Relaxed point defects in TiSi2 (Cmcm)

Each is one defect in a periodic cell, named by the atoms that it adds and removes. Nearby atoms may have rearranged, and its site needn't be the most stable one. Unless it was free, the lattice is the bulk crystal's, which may come from another functional.

One interstitial Si atom (Si49Ti24), relaxed in r2SCAN with the lattice free:
73
Lattice="-10.6325 0 0 5.3163 6.7927 -7.1921 -5.3163 -6.7927 -7.1921" pbc="T T T"
Si -8.885 -0.803 -13.514
Si -5.306 -0.803 -13.514
Si -1.78 -0.77 -13.52
Ti -10.641 -1.403 -11.704
Ti -7.096 -1.395 -11.711
Ti -3.55 -1.403 -11.704
Si -8.867 0.772 -11.707
Si -5.325 0.772 -11.707
Si -1.78 0.771 -11.709
Si -10.651 -3.376 -9.903
Si -3.541 -3.376 -9.903
Si -7.096 -3.343 -9.903
Si -8.864 -0.79 -9.903
Si -5.328 -0.79 -9.903
Si -1.78 -0.81 -9.903
Ti -3.519 1.353 -9.903
Ti -0.04 1.353 -9.903
Ti -7.096 1.471 -9.903
Si -5.024 3.299 -9.903
Si 1.465 3.299 -9.903
Si -1.78 3.391 -9.903
Si -7.096 4.201 -9.903
Si -12.412 -3.401 -8.117
Si -8.864 -3.374 -8.126
Si -5.327 -3.374 -8.126
Ti -10.641 -1.403 -8.103
Ti -7.096 -1.395 -8.096
Ti -3.55 -1.403 -8.103
Si -8.867 0.772 -8.1
Si -5.325 0.772 -8.1
Si -1.78 0.771 -8.098
Si -3.511 3.373 -8.052
Si -0.048 3.373 -8.052
Ti -5.359 5.341 -8.147
Ti 1.8 5.341 -8.147
Ti -1.78 5.373 -8.102
Si -7.096 -5.84 -8.036
Si -7.096 3.282 -7.827
Ti -12.412 -5.43 -6.353
Si -10.6 -3.394 -6.354
Si -3.591 -3.394 -6.354
Ti -8.876 -5.38 -6.307
Ti -5.315 -5.38 -6.307
Si -7.096 -3.38 -6.344
Si -8.885 -0.803 -6.293
Si -5.306 -0.803 -6.293
Si -1.78 -0.77 -6.286
Ti -7.096 1.363 -6.262
Ti -3.56 1.412 -6.308
Ti 0.001 1.412 -6.308
Si -5.284 3.399 -6.261
Si -1.78 3.413 -6.271
Si 1.725 3.399 -6.261
Si -12.412 -3.511 -4.788
Si -8.827 -3.42 -4.562
Si -5.364 -3.42 -4.562
Si -1.78 0.953 -4.578
Ti -10.676 -1.452 -4.468
Ti -3.516 -1.452 -4.468
Ti -7.096 -1.42 -4.513
Si -8.876 0.776 -4.502
Si -5.315 0.776 -4.502
Si -7.096 3.392 -4.498
Si -3.548 3.418 -4.488
Si -0.011 3.418 -4.488
Si -8.859 -0.793 -2.711
Si -5.332 -0.793 -2.711
Si -1.78 -0.37 -2.711
Ti -7.096 1.402 -2.711
Ti -3.566 1.456 -2.711
Ti 0.007 1.456 -2.711
Si -8.876 0.776 -0.921
Si -5.315 0.776 -0.921
